Relaxed structures from a DFT study of Hf on Al's site at the 1/2⟨110⟩ 60° dislocation in Al (Fm-3m)

They can include metastable forms and reference structures, such as a clean host or a free molecule. Learned potentials proposed many of the starting structures, and made any amorphous part.

The defect in the dipole's cell (Al629Hf), relaxed in PBEsol with the first 426 atoms held:
630
Lattice="43.3893 0 -0.7098 1.2841 27.7781 0.7352 0 0 8.5178" pbc="T T T"
Al 42.283 10.453 -0.291
Al 39.009 12.646 -0.262
Al 24.313 5.518 -0.17
Al 40.767 8.048 -0.192
Al 37.442 10.248 -0.186
Al 34.174 12.468 -0.155
Al 36.067 0.99 -0.058
Al 32.639 3.179 -0.118
Al 37.671 3.33 -0.068
Al 29.294 5.449 -0.14
Al 34.268 5.519 -0.109
Al 39.254 5.678 -0.104
Al 26.018 7.792 -0.125
Al 30.944 7.769 -0.119
Al 21.109 7.94 -0.125
Al 35.867 7.873 -0.133
Al 27.684 10.086 -0.096
Al 32.569 10.109 -0.125
Al 22.811 10.21 -0.08
Al 41.154 1.187 -0.003
Al 42.734 3.523 -0.03
Al 2.209 8.272 0.344
Al 3.698 10.674 0.251
Al 0.896 5.864 0.652
Al 2.873 1.386 0.794
Al 4.491 3.717 0.83
Al 39.265 24.295 0.781
Al 44.328 24.488 0.819
Al 40.845 26.63 0.753
Al 41.233 19.77 0.943
Al 42.745 22.14 0.854
Al 8.019 1.49 0.991
Al 42.991 15.171 1.014
Al 39.718 17.365 1.043
Al 13.153 1.408 1.09
Al 9.747 3.768 1.118
Al 6.125 5.994 1.135
Al 41.42 12.756 1.096
Al 38.171 14.949 1.142
Al 14.944 3.61 1.175
Al 21.814 5.596 1.242
Al 43.195 8.152 1.166
Al 39.868 10.345 1.187
Al 36.594 12.546 1.214
Al 35.153 3.246 1.332
Al 26.805 5.466 1.262
Al 31.78 5.468 1.298
Al 36.758 5.592 1.316
Al 16.768 5.804 1.251
Al 41.759 5.77 1.322
Al 11.492 6.012 1.274
Al 28.48 7.762 1.299
Al 33.406 7.808 1.298
Al 23.559 7.853 1.292
Al 18.676 8.045 1.302
Al 38.322 7.954 1.264
Al 13.914 8.303 1.338
Al 25.244 10.131 1.331
Al 30.127 10.079 1.312
Al 35.008 10.167 1.269
Al 38.609 1.086 1.392
Al 40.196 3.424 1.367
Al 9.278 8.399 1.398
Al 20.391 10.314 1.353
Al 15.6 10.571 1.396
Al 17.28 12.84 1.433
Al 10.841 10.766 1.463
Al 12.485 13.056 1.479
Al 14.131 15.335 1.505
Al 9.285 15.421 1.545
Al 15.8 17.611 1.541
Al 2.543 26.828 1.519
Al 4.59 8.361 1.597
Al 6.091 10.733 1.584
Al 7.673 13.087 1.55
Al 4.438 15.35 1.617
Al 1.169 17.57 1.647
Al 6.042 17.709 1.586
Al 10.927 17.733 1.557
Al 2.744 19.945 1.594
Al 12.593 20.028 1.586
Al 7.667 20.05 1.58
Al 4.342 22.299 1.57
Al 14.298 22.302 1.631
Al 9.317 22.37 1.6
Al 5.97 24.639 1.578
Al 7.621 26.969 1.622
Al 2.851 12.971 1.67
Al 16.026 24.549 1.694
Al 10.992 24.67 1.651
Al 12.698 26.944 1.728
Al 1.298 10.569 1.763
Al 1.9 3.621 2.147
Al 38.295 26.529 2.14
Al 0.314 1.288 2.159
Al 3.465 5.945 2.217
Al 41.802 24.394 2.223
Al 43.389 26.731 2.198
Al 5.437 1.463 2.298
Al 43.678 19.864 2.326
Al 40.24 22.048 2.268
Al 7.12 3.751 2.441
Al 43.83 12.869 2.449
Al 42.132 17.473 2.403
Al 38.805 19.665 2.425
Al 15.714 1.298 2.523
Al 10.59 1.477 2.476
Al 42.283 10.453 2.548
Al 40.58 15.061 2.495
Al 17.508 3.488 2.596
Al 12.357 3.721 2.583
Al 40.767 8.048 2.648
Al 39.009 12.646 2.577
Al 32.639 3.179 2.722
Al 29.294 5.449 2.7
Al 24.312 5.518 2.669
Al 34.268 5.519 2.73
Al 19.304 5.694 2.663
Al 39.254 5.678 2.736
Al 14.176 5.92 2.684
Al 8.78 6.023 2.666
Al 26.018 7.792 2.714
Al 30.943 7.769 2.72
Al 21.109 7.94 2.714
Al 35.867 7.873 2.706
Al 16.274 8.166 2.736
Al 27.684 10.086 2.743
Al 32.569 10.109 2.714
Al 37.442 10.248 2.653
Al 34.174 12.468 2.684
Al 36.067 0.99 2.781
Al 41.154 1.187 2.837
Al 37.671 3.33 2.771
Al 42.734 3.523 2.809
Al 11.592 8.408 2.785
Al 22.811 10.21 2.76
Al 17.988 10.436 2.791
Al 13.221 10.698 2.846
Al 19.672 12.708 2.832
Al 6.946 8.365 2.88
Al 8.466 10.761 2.934
Al 14.886 12.964 2.875
Al 10.078 13.096 2.929
Al 16.541 15.235 2.907
Al 11.711 15.399 2.942
Al 5.264 13.044 3.023
Al 6.861 15.402 2.995
Al 3.602 17.651 3.031
Al 8.484 17.739 2.988
Al 13.367 17.689 2.969
Al 5.204 20.01 3.003
Al 15.051 19.967 3.008
Al 10.131 20.057 3.002
Al 1.852 22.226 2.984
Al 6.83 22.35 3.002
Al 11.806 22.353 3.037
Al 3.457 24.572 2.968
Al 8.481 24.676 3.034
Al 5.082 26.911 2.983
Al 3.698 10.674 3.091
Al 2.017 15.271 3.087
Al 13.506 24.626 3.097
Al 10.161 26.978 3.105
Al 2.209 8.272 3.184
Al 15.237 26.868 3.173
Al 0.896 5.864 3.491
Al 2.873 1.386 3.633
Al 39.265 24.295 3.62
Al 40.845 26.63 3.592
Al 4.491 3.717 3.669
Al 42.745 22.14 3.694
Al 44.328 24.488 3.658
Al 8.019 1.49 3.83
Al 41.233 19.77 3.782
Al 13.153 1.408 3.929
Al 41.42 12.756 3.935
Al 42.991 15.171 3.853
Al 39.718 17.365 3.882
Al 14.944 3.61 4.014
Al 9.747 3.768 3.958
Al 6.125 5.994 3.974
Al 43.195 8.152 4.005
Al 39.868 10.345 4.027
Al 38.171 14.949 3.981
Al 26.805 5.466 4.102
Al 31.78 5.468 4.137
Al 21.814 5.596 4.082
Al 16.768 5.804 4.09
Al 11.492 6.012 4.114
Al 28.48 7.762 4.138
Al 33.406 7.808 4.137
Al 23.559 7.853 4.131
Al 18.676 8.045 4.142
Al 38.322 7.954 4.104
Al 35.008 10.167 4.108
Al 36.594 12.546 4.053
Al 38.609 1.086 4.231
Al 35.153 3.246 4.171
Al 40.196 3.424 4.206
Al 36.758 5.592 4.155
Al 41.759 5.77 4.161
Al 13.914 8.303 4.177
Al 9.278 8.399 4.238
Al 25.244 10.131 4.17
Al 30.127 10.079 4.152
Al 20.391 10.314 4.192
Al 15.6 10.571 4.235
Al 10.841 10.766 4.302
Al 17.28 12.84 4.272
Al 12.485 13.056 4.318
Al 14.131 15.335 4.344
Al 4.59 8.361 4.436
Al 6.091 10.733 4.423
Al 7.673 13.087 4.389
Al 9.285 15.421 4.384
Al 15.8 17.611 4.38
Al 6.042 17.709 4.425
Al 10.927 17.733 4.397
Al 2.744 19.945 4.433
Al 12.593 20.028 4.425
Al 7.667 20.05 4.419
Al 4.342 22.299 4.409
Al 9.317 22.37 4.44
Al 5.97 24.639 4.417
Al 2.543 26.828 4.358
Al 2.851 12.971 4.509
Al 4.438 15.35 4.456
Al 1.169 17.57 4.487
Al 14.298 22.302 4.47
Al 16.026 24.549 4.533
Al 10.992 24.67 4.49
Al 7.621 26.969 4.461
Al 1.298 10.569 4.602
Al 12.698 26.944 4.567
Al 0.314 1.288 4.998
Al 1.9 3.621 4.986
Al 38.295 26.529 4.98
Al 43.389 26.731 5.037
Al 5.437 1.463 5.137
Al 3.465 5.945 5.056
Al 40.24 22.048 5.107
Al 41.802 24.394 5.062
Al 42.132 17.473 5.243
Al 43.678 19.864 5.165
Al 10.59 1.477 5.316
Al 7.12 3.751 5.281
Al 43.83 12.869 5.289
Al 40.58 15.061 5.334
Al 38.805 19.665 5.265
Al 15.714 1.298 5.362
Al 17.508 3.488 5.436
Al 12.357 3.721 5.422
Al 42.283 10.453 5.387
Al 39.009 12.646 5.417
Al 29.294 5.449 5.539
Al 24.312 5.518 5.508
Al 19.304 5.694 5.502
Al 14.176 5.92 5.523
Al 8.78 6.023 5.506
Al 35.867 7.873 5.545
Al 40.767 8.048 5.487
Al 37.442 10.248 5.493
Al 34.174 12.468 5.523
Al 36.067 0.99 5.62
Al 32.639 3.179 5.561
Al 37.671 3.33 5.61
Al 42.734 3.523 5.648
Al 34.268 5.519 5.57
Al 39.254 5.678 5.575
Al 26.018 7.792 5.553
Al 30.944 7.769 5.56
Al 21.109 7.94 5.553
Al 16.274 8.166 5.576
Al 11.592 8.408 5.624
Al 27.684 10.086 5.582
Al 32.569 10.109 5.554
Al 22.811 10.21 5.599
Al 17.988 10.436 5.63
Al 41.154 1.187 5.676
Al 6.946 8.365 5.72
Al 13.221 10.698 5.685
Al 19.672 12.708 5.671
Al 14.886 12.964 5.714
Al 16.541 15.235 5.746
Al 8.466 10.761 5.773
Al 10.078 13.096 5.768
Al 6.861 15.402 5.835
Al 11.711 15.399 5.781
Al 8.484 17.739 5.827
Al 13.367 17.689 5.809
Al 5.204 20.01 5.842
Al 15.051 19.967 5.847
Al 10.131 20.057 5.841
Al 1.852 22.226 5.823
Al 6.83 22.35 5.841
Al 3.457 24.572 5.807
Al 5.082 26.911 5.823
Al 3.698 10.674 5.93
Al 5.264 13.044 5.863
Al 2.017 15.271 5.926
Al 3.602 17.651 5.871
Al 11.806 22.353 5.877
Al 13.506 24.626 5.936
Al 8.481 24.676 5.873
Al 10.161 26.978 5.945
Al 2.209 8.272 6.023
Al 15.237 26.868 6.012
Al 0.896 5.864 6.33
Al 40.845 26.63 6.432
Al 2.873 1.386 6.472
Al 4.491 3.717 6.508
Al 42.745 22.14 6.533
Al 39.265 24.295 6.459
Al 44.328 24.488 6.497
Al 41.233 19.77 6.622
Al 8.019 1.49 6.669
Al 42.991 15.171 6.692
Al 39.718 17.365 6.722
Al 13.153 1.408 6.769
Al 9.747 3.768 6.797
Al 6.125 5.994 6.814
Al 43.195 8.152 6.845
Al 41.42 12.756 6.775
Al 38.171 14.949 6.82
Al 14.944 3.61 6.853
Al 26.805 5.466 6.941
Al 21.814 5.596 6.921
Al 16.768 5.804 6.929
Al 38.322 7.954 6.943
Al 35.008 10.167 6.948
Al 39.868 10.345 6.866
Al 36.594 12.546 6.893
Al 35.153 3.246 7.01
Al 40.196 3.424 7.046
Al 31.78 5.468 6.976
Al 36.758 5.592 6.995
Al 41.759 5.77 7
Al 11.493 6.012 6.953
Al 28.48 7.762 6.977
Al 33.406 7.808 6.976
Al 23.559 7.853 6.971
Al 18.676 8.045 6.981
Al 13.914 8.303 7.016
Al 25.244 10.131 7.01
Al 30.127 10.079 6.991
Al 20.391 10.314 7.032
Al 38.609 1.086 7.071
Al 9.278 8.399 7.077
Al 15.6 10.571 7.074
Al 10.841 10.766 7.142
Al 17.28 12.84 7.112
Al 7.673 13.087 7.228
Al 12.485 13.056 7.157
Al 14.131 15.335 7.183
Al 9.285 15.421 7.223
Al 15.8 17.611 7.219
Al 10.927 17.733 7.236
Al 4.342 22.299 7.248
Al 2.543 26.828 7.197
Al 4.59 8.361 7.275
Al 6.091 10.733 7.262
Al 2.851 12.971 7.348
Al 4.438 15.35 7.295
Al 1.169 17.57 7.326
Al 6.042 17.709 7.265
Al 2.744 19.945 7.273
Al 12.593 20.028 7.264
Al 7.667 20.05 7.258
Al 14.298 22.302 7.31
Al 9.317 22.37 7.279
Al 5.97 24.639 7.256
Al 10.992 24.67 7.33
Al 7.621 26.969 7.301
Al 1.298 10.569 7.442
Al 16.026 24.549 7.372
Al 12.698 26.944 7.406
Al 0.314 1.288 7.838
Al 1.9 3.621 7.826
Al 38.295 26.529 7.819
Al 3.465 5.945 7.895
Al 40.24 22.048 7.947
Al 41.802 24.394 7.901
Al 43.389 26.731 7.876
Al 5.437 1.463 7.977
Al 43.678 19.864 8.005
Al 7.12 3.751 8.12
Al 43.83 12.869 8.128
Al 42.132 17.473 8.082
Al 38.805 19.665 8.104
Al 15.714 1.298 8.202
Al 10.59 1.477 8.155
Al 40.58 15.061 8.174
Al 17.508 3.488 8.275
Al 12.357 3.721 8.262
Al 19.304 5.694 8.341
Al 8.78 6.023 8.345
Al 14.176 5.92 8.362
Al 16.274 8.166 8.415
Al 11.592 8.408 8.464
Al 17.988 10.436 8.47
Al 13.221 10.698 8.524
Al 19.672 12.708 8.511
Al 6.946 8.365 8.559
Al 8.466 10.761 8.613
Al 14.886 12.964 8.553
Al 10.078 13.096 8.607
Al 16.541 15.235 8.586
Al 11.711 15.399 8.621
Al 13.367 17.689 8.648
Al 3.457 24.572 8.647
Al 5.264 13.044 8.702
Al 6.861 15.402 8.674
Al 3.602 17.651 8.71
Al 8.484 17.739 8.667
Al 5.204 20.01 8.681
Al 15.051 19.967 8.687
Al 10.131 20.057 8.68
Al 1.852 22.226 8.663
Al 6.83 22.35 8.681
Al 11.806 22.353 8.716
Al 8.481 24.676 8.713
Al 5.082 26.911 8.662
Al 2.017 15.271 8.766
Al 13.506 24.626 8.776
Al 10.161 26.978 8.784
Al 15.237 26.868 8.852
Al 25.91 0.868 -0.277
Al 20.828 1.057 -0.309
Al 30.992 0.853 -0.172
Al 27.614 3.149 -0.196
Al 22.585 3.27 -0.236
Al 29.328 12.394 -0.081
Al 30.941 14.733 -0.081
Al 24.481 12.478 -0.043
Al 26.125 14.766 -0.012
Al 29.258 19.476 0.081
Al 24.782 19.574 0.134
Hf 27.132 21.702 0.184
Al 32.431 21.838 0.319
Al 28.851 24.068 0.335
Al 23.659 24.22 0.288
Al 25.456 26.397 0.367
Al 30.597 26.338 0.455
Al 34.094 24.093 0.625
Al 35.738 26.428 0.664
Al 37.712 21.952 0.805
Al 23.376 0.95 1.12
Al 18.274 1.176 1.108
Al 36.396 19.546 1.121
Al 28.449 0.848 1.179
Al 25.102 3.196 1.198
Al 20.053 3.372 1.178
Al 34.901 17.152 1.213
Al 33.527 0.905 1.311
Al 30.126 3.146 1.26
Al 31.753 12.418 1.306
Al 33.347 14.781 1.282
Al 26.902 12.419 1.359
Al 22.07 12.586 1.393
Al 28.537 14.719 1.379
Al 23.723 14.848 1.429
Al 30.129 17.077 1.374
Al 31.624 19.484 1.432
Al 18.941 15.117 1.47
Al 25.378 17.12 1.463
Al 20.621 17.393 1.513
Al 27.007 19.319 1.614
Al 22.377 19.668 1.558
Al 17.503 19.881 1.585
Al 24.495 21.905 1.633
Al 19.315 22.126 1.635
Al 29.764 21.815 1.663
Al 26.294 24.078 1.699
Al 21.107 24.335 1.706
Al 31.454 24.064 1.84
Al 28.025 26.35 1.815
Al 22.895 26.523 1.78
Al 17.785 26.76 1.767
Al 33.173 26.352 1.986
Al 35.146 21.876 2.067
Al 36.715 24.198 2.147
Al 20.83 1.056 2.532
Al 37.309 17.25 2.54
Al 25.912 0.884 2.56
Al 27.616 3.152 2.64
Al 22.584 3.271 2.603
Al 35.759 14.85 2.635
Al 30.996 0.856 2.665
Al 32.51 17.097 2.721
Al 34.011 19.466 2.706
Al 29.328 12.39 2.756
Al 24.479 12.479 2.796
Al 30.942 14.733 2.754
Al 26.126 14.751 2.825
Al 21.329 14.978 2.87
Al 27.776 17.014 2.855
Al 23 17.237 2.911
Al 18.218 17.507 2.949
Al 29.345 19.4 2.945
Al 24.67 19.485 2.995
Al 19.937 19.775 2.993
Al 27.163 21.789 3.055
Al 21.844 22.018 3.051
Al 16.8 22.225 3.058
Al 23.698 24.197 3.116
Al 18.562 24.445 3.123
Al 32.495 21.84 3.16
Al 28.896 24.093 3.199
Al 25.467 26.41 3.206
Al 20.343 26.641 3.19
Al 30.608 26.351 3.297
Al 34.132 24.11 3.461
Al 35.742 26.434 3.503
Al 37.71 21.953 3.646
Al 18.274 1.176 3.947
Al 28.455 0.857 4.022
Al 23.375 0.951 3.96
Al 25.104 3.196 4.037
Al 20.051 3.373 4.017
Al 36.396 19.546 3.964
Al 30.13 3.146 4.099
Al 31.751 12.417 4.145
Al 33.348 14.78 4.123
Al 34.91 17.146 4.054
Al 33.531 0.908 4.153
Al 26.898 12.414 4.201
Al 22.069 12.581 4.232
Al 28.538 14.699 4.219
Al 30.147 17.048 4.217
Al 23.721 14.845 4.271
Al 18.939 15.113 4.309
Al 25.376 17.086 4.307
Al 31.684 19.463 4.273
Al 20.622 17.387 4.355
Al 27.001 19.377 4.371
Al 22.321 19.65 4.41
Al 17.51 19.883 4.427
Al 29.834 21.812 4.476
Al 24.449 21.884 4.455
Al 19.316 22.126 4.478
Al 26.296 24.104 4.534
Al 21.115 24.332 4.541
Al 22.91 26.516 4.613
Al 17.784 26.761 4.605
Al 31.512 24.085 4.679
Al 28.035 26.374 4.654
Al 33.181 26.363 4.828
Al 35.134 21.875 4.91
Al 36.705 24.195 4.989
Al 25.909 0.88 5.402
Al 20.831 1.056 5.367
Al 22.584 3.271 5.444
Al 37.311 17.248 5.382
Al 30.995 0.857 5.51
Al 27.615 3.152 5.484
Al 35.76 14.85 5.475
Al 29.329 12.39 5.599
Al 24.479 12.478 5.637
Al 30.941 14.73 5.601
Al 32.517 17.092 5.564
Al 34.021 19.46 5.56
Al 26.126 14.747 5.671
Al 21.327 14.98 5.713
Al 27.771 17.019 5.676
Al 29.352 19.393 5.719
Al 23 17.235 5.758
Al 18.218 17.509 5.789
Al 24.669 19.483 5.792
Al 19.939 19.778 5.848
Al 27.138 21.795 5.837
Al 21.845 22.018 5.892
Al 16.8 22.225 5.898
Al 32.483 21.829 6.002
Al 28.88 24.084 6.008
Al 23.688 24.202 5.956
Al 18.563 24.445 5.959
Al 25.466 26.408 6.045
Al 20.34 26.643 6.026
Al 30.606 26.353 6.134
Al 34.115 24.106 6.305
Al 35.741 26.432 6.344
Al 37.707 21.954 6.484
Al 23.38 0.944 6.798
Al 18.272 1.177 6.785
Al 36.4 19.548 6.806
Al 28.451 0.848 6.864
Al 30.129 3.148 6.939
Al 25.102 3.192 6.878
Al 20.055 3.37 6.856
Al 34.905 17.151 6.899
Al 33.529 0.904 6.991
Al 26.901 12.414 7.041
Al 31.752 12.418 6.987
Al 33.349 14.779 6.963
Al 22.07 12.585 7.073
Al 28.537 14.713 7.06
Al 23.723 14.846 7.112
Al 30.136 17.061 7.05
Al 27.013 19.34 7.124
Al 31.625 19.484 7.128
Al 18.941 15.117 7.15
Al 25.379 17.118 7.151
Al 20.623 17.393 7.196
Al 22.378 19.671 7.262
Al 17.504 19.881 7.268
Al 29.779 21.813 7.281
Al 24.495 21.917 7.278
Al 19.315 22.126 7.32
Al 26.277 24.098 7.378
Al 21.104 24.336 7.382
Al 17.785 26.761 7.444
Al 31.454 24.067 7.511
Al 28.03 26.353 7.486
Al 22.89 26.526 7.452
Al 35.127 21.879 7.748
Al 33.171 26.353 7.671
Al 36.707 24.197 7.829
Al 37.309 17.249 8.22
Al 35.759 14.85 8.314
Al 32.501 17.106 8.401
Al 33.997 19.477 8.394
Al 27.771 17.029 8.523
Al 21.332 14.988 8.551
Al 23.009 17.257 8.592
Al 18.218 17.511 8.628
Al 19.957 19.785 8.679
Al 21.894 22.029 8.729
Al 16.797 22.226 8.738
Al 18.565 24.446 8.801
Al 20.332 26.649 8.869
